Relaxed structures from a DFT study of Ga on Sc's site at the coherent twin boundary on (111) in Al3Sc (Pm-3m); a mirror twin

They can include metastable forms, forms that only their symmetry keeps from distorting, and reference structures, such as a clean host or a free molecule. Many lattices were held, and may come from another functional. Learned potentials proposed many of the starting structures, and made any amorphous part.

A periodic cell with the fault and a point defect at one site (126 Al, 1 Ga and 41 Sc atoms), relaxed in r2SCAN:
168
Lattice="8.668 -5.0045 0 0 10.0089 0 0 0 32.944" pbc="T T T"
Sc 5.779 -3.336 1.231
Al 1.445 -0.835 1.239
Al 4.333 -0.835 1.239
Al 7.223 -0.834 1.233
Al -0.001 1.669 1.239
Al 5.779 1.669 1.239
Al 1.443 4.17 1.239
Al 4.335 4.17 1.239
Al 7.224 4.171 1.233
Sc 0 6.673 1.231
Al 2.889 6.672 1.233
Sc 2.889 1.668 1.251
Al 4.338 -2.502 3.594
Al 7.221 -2.506 3.594
Al 2.889 -0.006 3.61
Sc 5.781 -0.001 3.603
Al 1.44 2.505 3.61
Al 4.339 2.505 3.61
Al 7.226 2.499 3.594
Al 0.002 5.008 3.594
Sc 2.889 5.007 3.603
Al 5.777 5.008 3.594
Sc 8.665 5.003 3.603
Al 1.44 7.507 3.594
Al 7.234 -4.157 5.954
Al 5.762 -1.665 5.954
Sc 8.632 -1.647 5.955
Al 1.468 0.848 5.993
Al 4.31 0.848 5.993
Al 7.213 0.847 5.954
Al 2.889 3.309 5.993
Sc 5.815 3.357 5.955
Al 1.439 5.823 5.954
Al 4.34 5.823 5.954
Al 0.017 8.344 5.954
Sc 2.889 8.299 5.955
Sc 5.779 -3.336 8.291
Al 1.422 -0.77 8.291
Al 4.357 -0.77 8.291
Al 7.106 -0.767 8.291
Al 0.044 1.617 8.291
Al 5.735 1.617 8.291
Ga 2.889 1.668 8.291
Al 1.511 4.158 8.291
Al 4.267 4.158 8.291
Al 7.34 4.238 8.291
Al 2.889 6.538 8.291
Sc 0 6.673 8.291
Al 7.234 -4.157 10.627
Al 5.762 -1.665 10.627
Sc 8.632 -1.647 10.627
Al 1.468 0.848 10.589
Al 4.31 0.848 10.589
Al 7.213 0.847 10.627
Al 2.889 3.309 10.589
Sc 5.815 3.357 10.627
Al 1.439 5.823 10.627
Al 4.34 5.823 10.627
Al 0.017 8.344 10.627
Sc 2.889 8.299 10.627
Al 4.338 -2.502 12.988
Al 7.221 -2.506 12.988
Al 2.889 -0.006 12.972
Sc 5.781 -0.001 12.979
Al 1.44 2.505 12.972
Al 4.339 2.505 12.972
Al 7.226 2.499 12.988
Al 0.002 5.008 12.988
Sc 2.889 5.007 12.979
Al 5.777 5.008 12.988
Sc 8.665 5.003 12.979
Al 1.44 7.507 12.988
Al 1.445 -0.835 15.343
Al 4.333 -0.835 15.343
Al 7.223 -0.834 15.349
Al -0.001 1.669 15.343
Sc 2.889 1.668 15.33
Al 5.779 1.669 15.343
Al 1.443 4.17 15.343
Al 4.335 4.17 15.343
Al 7.224 4.171 15.349
Al 2.889 6.672 15.349
Sc 5.779 -3.336 15.351
Sc 0 6.673 15.351
Al 7.225 -4.171 17.707
Al 5.778 -1.667 17.707
Sc 8.667 -1.667 17.705
Al 1.445 0.834 17.701
Al 4.334 0.834 17.701
Al 7.222 0.834 17.707
Al 2.889 3.336 17.701
Sc 5.78 3.337 17.705
Al 1.446 5.838 17.707
Al 4.333 5.838 17.707
Al 0 8.342 17.707
Sc 2.889 8.339 17.705
Al 4.333 -2.501 20.067
Al 7.225 -2.501 20.067
Sc 0.001 0.001 20.073
Al 2.889 -0.002 20.066
Sc 5.778 0.001 20.073
Al 1.443 2.503 20.066
Al 4.336 2.503 20.066
Al 7.222 2.503 20.067
Al 0 5.003 20.067
Sc 2.889 5.003 20.073
Al 5.779 5.003 20.067
Al 1.446 7.507 20.067
Sc 5.779 -3.336 22.436
Al 1.446 -0.835 22.418
Al 4.332 -0.835 22.418
Al 7.224 -0.834 22.418
Al 0 1.67 22.418
Sc 2.889 1.668 22.433
Al 5.779 1.67 22.418
Al 1.443 4.169 22.418
Al 4.336 4.169 22.418
Al 7.223 4.17 22.418
Sc 0 6.673 22.436
Al 2.889 6.673 22.418
Al 7.299 -4.213 24.763
Sc 8.667 -1.668 24.763
Al 5.778 -1.581 24.763
Al 1.373 0.792 24.763
Al 4.406 0.792 24.763
Al 7.148 0.791 24.763
Sc 5.78 3.337 24.763
Al 2.889 3.42 24.763
Al 1.52 5.795 24.763
Al 4.259 5.795 24.763
Sc 2.889 8.34 24.763
Al 0.001 8.428 24.763
Sc 5.779 -3.336 27.089
Al 1.446 -0.835 27.108
Al 4.332 -0.835 27.108
Al 7.224 -0.834 27.107
Al 0 1.67 27.108
Sc 2.889 1.668 27.093
Al 5.779 1.67 27.108
Al 1.443 4.169 27.108
Al 4.336 4.169 27.108
Al 7.223 4.17 27.107
Sc 0 6.673 27.089
Al 2.889 6.673 27.107
Al 4.333 -2.501 29.459
Al 7.225 -2.501 29.459
Sc 0.001 0.001 29.452
Al 2.889 -0.002 29.46
Sc 5.778 0.001 29.452
Al 1.443 2.503 29.46
Al 4.336 2.503 29.46
Al 7.222 2.503 29.459
Al 0 5.003 29.459
Sc 2.889 5.003 29.452
Al 5.779 5.003 29.459
Al 1.446 7.507 29.459
Al 7.225 -4.171 31.819
Al 5.778 -1.667 31.819
Sc 8.667 -1.667 31.821
Al 1.445 0.834 31.825
Al 4.334 0.834 31.825
Al 7.222 0.834 31.819
Al 2.889 3.336 31.825
Sc 5.78 3.337 31.821
Al 1.446 5.838 31.819
Al 4.333 5.838 31.819
Al 0 8.342 31.819
Sc 2.889 8.339 31.821

A periodic cell with the fault and a point defect at one site (126 Al, 1 Ga and 41 Sc atoms), relaxed in r2SCAN:
168
Lattice="8.668 -5.0045 0 0 10.0089 0 0 0 32.944" pbc="T T T"
Sc 5.779 -3.329 1.229
Al 8.665 -3.337 1.232
Al 4.333 -0.831 1.232
Al 7.224 -0.831 1.232
Sc 2.883 1.664 1.229
Al 5.779 1.665 1.249
Al 1.447 4.168 1.232
Al 4.332 4.172 1.249
Al 7.226 4.172 1.249
Sc 0.007 6.669 1.229
Al 2.892 6.672 1.232
Al 1.442 9.173 1.232
Al 7.228 -2.51 3.596
Sc 0.023 0.013 3.594
Al 2.899 0 3.596
Sc 5.779 -0.027 3.594
Al 8.659 0 3.596
Al 1.449 2.51 3.596
Al 4.338 2.505 3.613
Al 7.219 2.505 3.613
Sc 2.866 5.018 3.594
Al 5.779 4.999 3.613
Al 1.44 7.515 3.596
Al 4.329 7.498 3.596
Al 5.779 -1.664 5.95
Al 1.441 0.832 5.95
Al 4.347 0.867 5.947
Al 7.21 0.867 5.947
Al 2.925 3.331 5.947
Ga 5.779 3.336 5.871
Al 8.633 3.331 5.947
Al 1.448 5.836 5.95
Al 4.356 5.81 5.947
Al 7.202 5.81 5.947
Sc 2.889 -1.668 5.968
Sc 0 3.336 5.968
Al 5.779 1.652 8.246
Al 4.32 4.178 8.246
Al 7.237 4.178 8.246
Al 8.643 -3.431 8.284
Sc 5.779 -3.297 8.308
Al 4.404 -0.765 8.284
Al 7.154 -0.765 8.284
Sc 2.855 1.648 8.308
Al 1.539 4.196 8.284
Al 2.914 6.578 8.284
Sc 0.034 6.653 8.308
Al 1.35 9.201 8.284
Sc 2.889 -1.668 10.609
Al 5.779 -1.659 10.641
Al 1.437 0.829 10.641
Al 4.334 0.837 10.635
Al 7.223 0.837 10.635
Sc 0 3.336 10.609
Al 2.892 3.335 10.635
Sc 5.779 3.336 10.6
Al 8.665 3.335 10.635
Al 1.453 5.834 10.641
Al 4.336 5.837 10.635
Al 7.221 5.837 10.635
Al 4.336 -2.504 12.986
Al 7.221 -2.504 12.986
Sc 0 0 12.985
Al 2.89 0.003 12.986
Sc 5.779 0 12.985
Al 1.447 2.501 12.986
Al 4.334 2.502 12.989
Al 7.223 2.502 12.989
Al 0 5.008 12.986
Sc 2.889 5.004 12.985
Al 5.779 5.004 12.989
Al 1.442 7.505 12.986
Al 1.443 -0.834 15.349
Al 4.335 -0.833 15.349
Al 7.223 -0.833 15.349
Al -0.001 1.667 15.349
Al 5.779 1.668 15.349
Al 1.446 4.17 15.349
Al 4.334 4.17 15.349
Al 7.223 4.17 15.349
Al 2.89 6.671 15.349
Sc 5.779 -3.337 15.353
Sc 2.89 1.668 15.353
Sc 0 6.673 15.353
Al 7.224 -4.171 17.71
Sc 2.889 -1.668 17.707
Al 5.779 -1.668 17.71
Al 1.445 0.834 17.71
Al 4.335 0.834 17.71
Al 7.222 0.834 17.71
Sc 0 3.336 17.707
Al 2.889 3.337 17.71
Sc 5.779 3.336 17.706
Al 1.445 5.839 17.71
Al 4.333 5.838 17.71
Al 0 8.342 17.71
Al 4.333 -2.502 20.069
Al 7.224 -2.502 20.069
Sc 0.001 0 20.077
Al 2.889 -0.001 20.069
Sc 5.779 -0.001 20.077
Al 1.444 2.503 20.069
Al 4.336 2.503 20.07
Al 7.221 2.503 20.07
Al 0 5.004 20.069
Sc 2.889 5.005 20.077
Al 5.779 5.002 20.07
Al 1.445 7.507 20.069
Sc 5.779 -3.337 22.438
Al 1.446 -0.835 22.421
Al 4.333 -0.835 22.421
Al 7.225 -0.835 22.421
Al 0 1.67 22.421
Sc 2.89 1.668 22.438
Al 5.779 1.67 22.421
Al 1.443 4.17 22.421
Al 4.336 4.169 22.421
Al 7.222 4.169 22.421
Sc 0 6.673 22.438
Al 2.889 6.674 22.421
Al 7.297 -4.213 24.764
Sc 2.889 -1.668 24.764
Al 5.779 -1.583 24.764
Al 1.371 0.791 24.764
Al 4.408 0.792 24.764
Al 7.149 0.792 24.764
Sc 0 3.336 24.764
Sc 5.779 3.336 24.765
Al 2.89 3.422 24.764
Al 1.519 5.796 24.764
Al 4.26 5.796 24.764
Al 0 8.426 24.764
Sc 5.779 -3.337 27.09
Al 1.446 -0.835 27.108
Al 4.332 -0.835 27.108
Al 7.225 -0.835 27.108
Al 0 1.67 27.108
Sc 2.89 1.669 27.09
Al 5.779 1.671 27.109
Al 1.443 4.169 27.108
Al 4.337 4.169 27.109
Al 7.221 4.169 27.109
Sc -0.001 6.673 27.09
Al 2.89 6.675 27.108
Sc 0 0 29.449
Sc 5.779 0 29.449
Sc 2.889 5.004 29.449
Al 4.333 -2.502 29.458
Al 7.224 -2.502 29.458
Al 2.89 -0.001 29.458
Al 1.444 2.503 29.458
Al 4.336 2.503 29.462
Al 7.222 2.503 29.462
Al 0 5.004 29.458
Al 5.779 5.003 29.462
Al 1.445 7.507 29.458
Al 7.223 -4.17 31.818
Sc 2.889 -1.668 31.818
Al 5.779 -1.666 31.816
Al 1.443 0.833 31.816
Al 4.334 0.834 31.818
Al 7.223 0.834 31.818
Sc 0 3.336 31.818
Al 2.889 3.336 31.818
Sc 5.779 3.336 31.839
Al 1.447 5.837 31.816
Al 4.334 5.839 31.818
Al 0 8.341 31.818

A periodic cell with the fault and a point defect at one site (126 Al, 1 Ga and 41 Sc atoms), relaxed in r2SCAN:
168
Lattice="8.668 -5.0045 0 0 10.0089 0 0 0 32.944" pbc="T T T"
Sc 5.752 -3.321 1.217
Al 4.328 -0.823 1.233
Al 7.217 -0.844 1.233
Sc 2.916 1.684 1.217
Al 5.791 1.668 1.233
Al 1.451 4.16 1.233
Al 4.34 4.181 1.233
Sc 0 6.642 1.217
Al 2.877 6.672 1.233
Al 1.425 -0.823 1.264
Al 0 1.646 1.264
Al 7.243 4.182 1.264
Al 4.334 -2.502 3.591
Al 7.244 -2.538 3.592
Ga 0 0 3.601
Al 2.848 0 3.592
Sc 5.779 0 3.6
Al 1.424 2.467 3.592
Al 4.334 2.502 3.591
Al 7.244 2.538 3.592
Al 0 5.004 3.591
Sc 2.889 5.004 3.6
Al 5.82 5.005 3.592
Al 1.424 7.542 3.592
Al 7.246 -4.184 5.918
Al 5.792 -1.671 5.944
Al 1.422 0.821 5.918
Al 4.324 0.824 5.944
Al 7.219 0.847 5.944
Al 2.876 3.333 5.944
Al 4.344 5.828 5.944
Al 1.449 5.852 5.944
Al 0 8.367 5.918
Sc 2.913 -1.682 5.976
Sc 5.755 3.323 5.976
Sc 0 3.364 5.976
Sc 5.774 -3.334 8.294
Al 1.368 -0.79 8.288
Al 4.406 -0.789 8.295
Al 7.148 -0.795 8.295
Al 0 1.579 8.288
Al 5.782 1.584 8.295
Sc 2.894 1.671 8.294
Al 1.52 4.21 8.295
Al 4.262 4.216 8.295
Al 7.3 4.215 8.288
Al 2.886 6.588 8.295
Sc 0 6.667 8.294
Al 7.221 -4.169 10.637
Sc 2.887 -1.667 10.625
Al 5.778 -1.669 10.638
Al 1.447 0.835 10.637
Al 4.333 0.835 10.638
Al 7.225 0.834 10.638
Sc 0 3.334 10.625
Al 2.89 3.335 10.638
Sc 5.781 3.338 10.625
Al 1.443 5.839 10.638
Al 4.335 5.84 10.638
Al 0 8.339 10.637
Al 4.334 -2.502 12.991
Al 7.222 -2.503 12.991
Sc 0 0 12.987
Al 2.89 0.002 12.991
Sc 5.779 0 12.982
Al 1.446 2.502 12.991
Al 4.334 2.502 12.991
Al 7.224 2.501 12.991
Al 0 5.005 12.991
Sc 2.889 5.004 12.982
Al 5.778 5.006 12.991
Al 1.444 7.505 12.991
Al 1.444 -0.833 15.35
Al 4.335 -0.833 15.35
Al 7.222 -0.833 15.35
Al 0 1.667 15.35
Al 5.779 1.667 15.35
Al 1.446 4.171 15.35
Al 4.333 4.171 15.35
Al 7.224 4.171 15.35
Al 2.889 6.671 15.35
Sc 5.779 -3.336 15.352
Sc 2.889 1.668 15.352
Sc 0 6.673 15.352
Al 7.224 -4.171 17.71
Sc 2.89 -1.668 17.707
Al 5.779 -1.668 17.709
Al 1.444 0.833 17.71
Al 4.335 0.834 17.709
Al 7.223 0.834 17.709
Sc 0 3.337 17.707
Al 2.889 3.337 17.709
Sc 5.778 3.336 17.707
Al 1.445 5.838 17.709
Al 4.333 5.838 17.709
Al 0 8.342 17.71
Al 4.333 -2.502 20.069
Al 7.225 -2.501 20.069
Sc 0 0 20.076
Al 2.889 -0.002 20.069
Sc 5.779 0 20.075
Al 1.443 2.503 20.069
Al 4.335 2.503 20.069
Al 7.222 2.503 20.069
Al 0 5.003 20.069
Sc 2.889 5.004 20.075
Al 5.779 5.003 20.069
Al 1.446 7.508 20.069
Sc 5.778 -3.336 22.437
Al 1.447 -0.835 22.418
Al 4.333 -0.835 22.419
Al 7.224 -0.835 22.419
Al 0 1.67 22.418
Sc 2.89 1.668 22.437
Al 5.779 1.67 22.419
Al 1.444 4.169 22.419
Al 4.335 4.17 22.419
Al 7.221 4.169 22.418
Sc 0 6.672 22.437
Al 2.889 6.674 22.419
Al 7.299 -4.214 24.762
Sc 2.889 -1.668 24.762
Al 5.779 -1.582 24.761
Al 1.369 0.791 24.762
Al 4.409 0.791 24.761
Al 7.148 0.791 24.761
Sc 0 3.336 24.762
Sc 5.779 3.336 24.762
Al 2.889 3.423 24.761
Al 1.52 5.796 24.761
Al 4.259 5.795 24.761
Al 0 8.428 24.762
Sc 5.779 -3.336 27.084
Al 1.445 -0.834 27.107
Al 4.332 -0.834 27.104
Al 7.224 -0.835 27.104
Al 0 1.668 27.107
Sc 2.889 1.668 27.084
Al 5.779 1.67 27.104
Al 1.444 4.169 27.104
Al 4.336 4.17 27.104
Al 7.223 4.17 27.107
Sc 0 6.673 27.084
Al 2.889 6.674 27.104
Sc 5.779 0 29.445
Sc 2.889 5.004 29.445
Al 4.333 -2.501 29.453
Al 7.224 -2.501 29.455
Sc 0 0 29.461
Al 2.89 -0.001 29.455
Al 1.444 2.504 29.455
Al 4.335 2.503 29.453
Al 7.222 2.502 29.455
Al 0 5.003 29.453
Al 5.778 5.003 29.455
Al 1.446 7.506 29.455
Al 7.22 -4.168 31.826
Sc 2.894 -1.671 31.814
Al 5.781 -1.666 31.812
Al 1.448 0.836 31.826
Al 4.335 0.831 31.812
Al 7.22 0.835 31.812
Sc 0 3.342 31.814
Al 2.887 3.339 31.812
Sc 5.774 3.334 31.814
Al 1.448 5.839 31.812
Al 4.333 5.836 31.812
Al 0 8.337 31.826

A periodic cell with the fault and a point defect at one site (126 Al, 1 Ga and 41 Sc atoms), relaxed in r2SCAN:
168
Lattice="8.668 -5.0045 0 0 10.0089 0 0 0 32.944" pbc="T T T"
Sc 5.779 -3.336 1.231
Al 1.465 -0.799 1.235
Al 4.313 -0.799 1.235
Al 7.222 -0.833 1.234
Al 0.041 1.668 1.235
Al 5.738 1.668 1.235
Al 1.465 4.135 1.235
Al 4.314 4.135 1.235
Al 7.225 4.171 1.234
Sc 0 6.673 1.231
Al 2.889 6.671 1.234
Ga 2.889 1.668 1.278
Al 4.342 -2.493 3.594
Al 7.227 -2.514 3.594
Al 2.889 0.016 3.57
Sc 5.807 -0.016 3.612
Al 1.458 2.494 3.57
Al 4.32 2.494 3.57
Al 7.22 2.49 3.594
Al 0.012 5.007 3.594
Sc 2.889 5.037 3.612
Al 5.766 5.007 3.594
Sc 8.64 4.988 3.612
Al 1.436 7.516 3.594
Al 7.221 -4.167 5.95
Al 5.777 -1.672 5.95
Al 1.44 0.831 5.936
Al 4.339 0.831 5.936
Al 7.226 0.838 5.95
Al 2.889 3.342 5.936
Al 1.44 5.839 5.95
Al 4.338 5.839 5.95
Al 0.002 8.337 5.95
Sc 8.662 -1.665 5.968
Sc 5.785 3.34 5.968
Sc 2.889 8.333 5.968
Sc 5.779 -3.336 8.293
Al 1.371 -0.792 8.292
Al 4.408 -0.792 8.292
Al 7.149 -0.791 8.293
Al -0.001 1.583 8.292
Al 5.779 1.583 8.292
Sc 2.889 1.668 8.275
Al 1.518 4.213 8.292
Al 4.261 4.213 8.292
Al 7.297 4.213 8.293
Al 2.889 6.587 8.293
Sc 0 6.673 8.293
Al 7.224 -4.17 10.635
Al 5.778 -1.668 10.635
Sc 8.667 -1.667 10.62
Al 1.446 0.835 10.631
Al 4.333 0.835 10.631
Al 7.223 0.835 10.635
Al 2.889 3.335 10.631
Sc 5.78 3.337 10.62
Al 1.444 5.838 10.635
Al 4.334 5.838 10.635
Al 0.001 8.341 10.635
Sc 2.889 8.339 10.62
Al 4.335 -2.503 12.988
Al 7.222 -2.503 12.988
Sc 0.001 0 12.98
Al 2.889 0.002 12.986
Sc 5.778 0 12.98
Al 1.446 2.501 12.986
Al 4.333 2.501 12.986
Al 7.224 2.501 12.988
Al 0 5.006 12.988
Sc 2.889 5.004 12.98
Al 5.778 5.006 12.988
Al 1.443 7.506 12.988
Al 1.444 -0.834 15.348
Al 4.335 -0.834 15.348
Al 7.222 -0.833 15.348
Al 0 1.667 15.348
Sc 2.889 1.668 15.348
Al 5.779 1.667 15.348
Al 1.445 4.171 15.348
Al 4.333 4.171 15.348
Al 7.225 4.171 15.348
Al 2.889 6.671 15.348
Sc 5.779 -3.336 15.351
Sc 0 6.673 15.351
Al 7.225 -4.171 17.707
Sc 2.889 -1.669 17.705
Al 5.778 -1.667 17.707
Al 1.443 0.833 17.707
Al 4.335 0.833 17.707
Al 7.222 0.833 17.707
Sc 0 3.337 17.705
Al 2.889 3.338 17.707
Sc 5.779 3.337 17.705
Al 1.446 5.838 17.707
Al 4.333 5.838 17.707
Al 0 8.342 17.707
Al 4.332 -2.501 20.068
Al 7.225 -2.501 20.068
Sc 0 0 20.074
Al 2.889 -0.003 20.067
Sc 5.778 0 20.074
Al 1.442 2.504 20.067
Al 4.336 2.504 20.067
Al 7.221 2.503 20.068
Al 0 5.002 20.068
Sc 2.889 5.004 20.074
Al 5.779 5.002 20.068
Al 1.446 7.508 20.068
Sc 5.779 -3.336 22.438
Al 1.446 -0.835 22.417
Al 4.332 -0.835 22.417
Al 7.224 -0.835 22.417
Al 0 1.67 22.417
Sc 2.889 1.668 22.436
Al 5.779 1.67 22.417
Al 1.443 4.169 22.417
Al 4.335 4.169 22.417
Al 7.222 4.17 22.417
Sc 0 6.673 22.438
Al 2.889 6.674 22.417
Al 7.3 -4.213 24.761
Sc 8.667 -1.667 24.758
Al 5.777 -1.58 24.761
Al 1.374 0.793 24.765
Al 4.405 0.793 24.765
Al 7.146 0.791 24.761
Sc 5.78 3.337 24.758
Al 2.889 3.418 24.765
Al 1.52 5.793 24.761
Al 4.258 5.793 24.761
Sc 2.889 8.339 24.758
Al 0.001 8.429 24.761
Sc 5.779 -3.336 27.083
Al 1.447 -0.835 27.105
Al 4.331 -0.835 27.105
Al 7.224 -0.835 27.102
Al 0.001 1.671 27.105
Sc 2.889 1.668 27.111
Al 5.778 1.671 27.105
Al 1.443 4.168 27.105
Al 4.336 4.168 27.105
Al 7.222 4.17 27.102
Sc 0 6.673 27.083
Al 2.889 6.674 27.102
Sc 5.784 -0.003 29.446
Sc 2.889 5.011 29.446
Sc 8.663 5.001 29.446
Al 4.335 -2.5 29.453
Al 7.225 -2.504 29.453
Al 2.889 -0.009 29.471
Al 1.437 2.506 29.471
Al 4.341 2.506 29.471
Al 7.222 2.5 29.453
Al 0.003 5.004 29.453
Al 5.776 5.004 29.453
Al 1.444 7.509 29.453
Al 7.232 -4.159 31.818
Al 5.765 -1.667 31.818
Sc 8.639 -1.651 31.808
Al 7.215 0.845 31.818
Sc 5.808 3.353 31.808
Al 1.439 5.826 31.818
Al 4.339 5.826 31.818
Al 0.014 8.342 31.818
Sc 2.889 8.307 31.808
Al 1.467 0.847 31.857
Al 4.312 0.847 31.857
Al 2.889 3.311 31.857
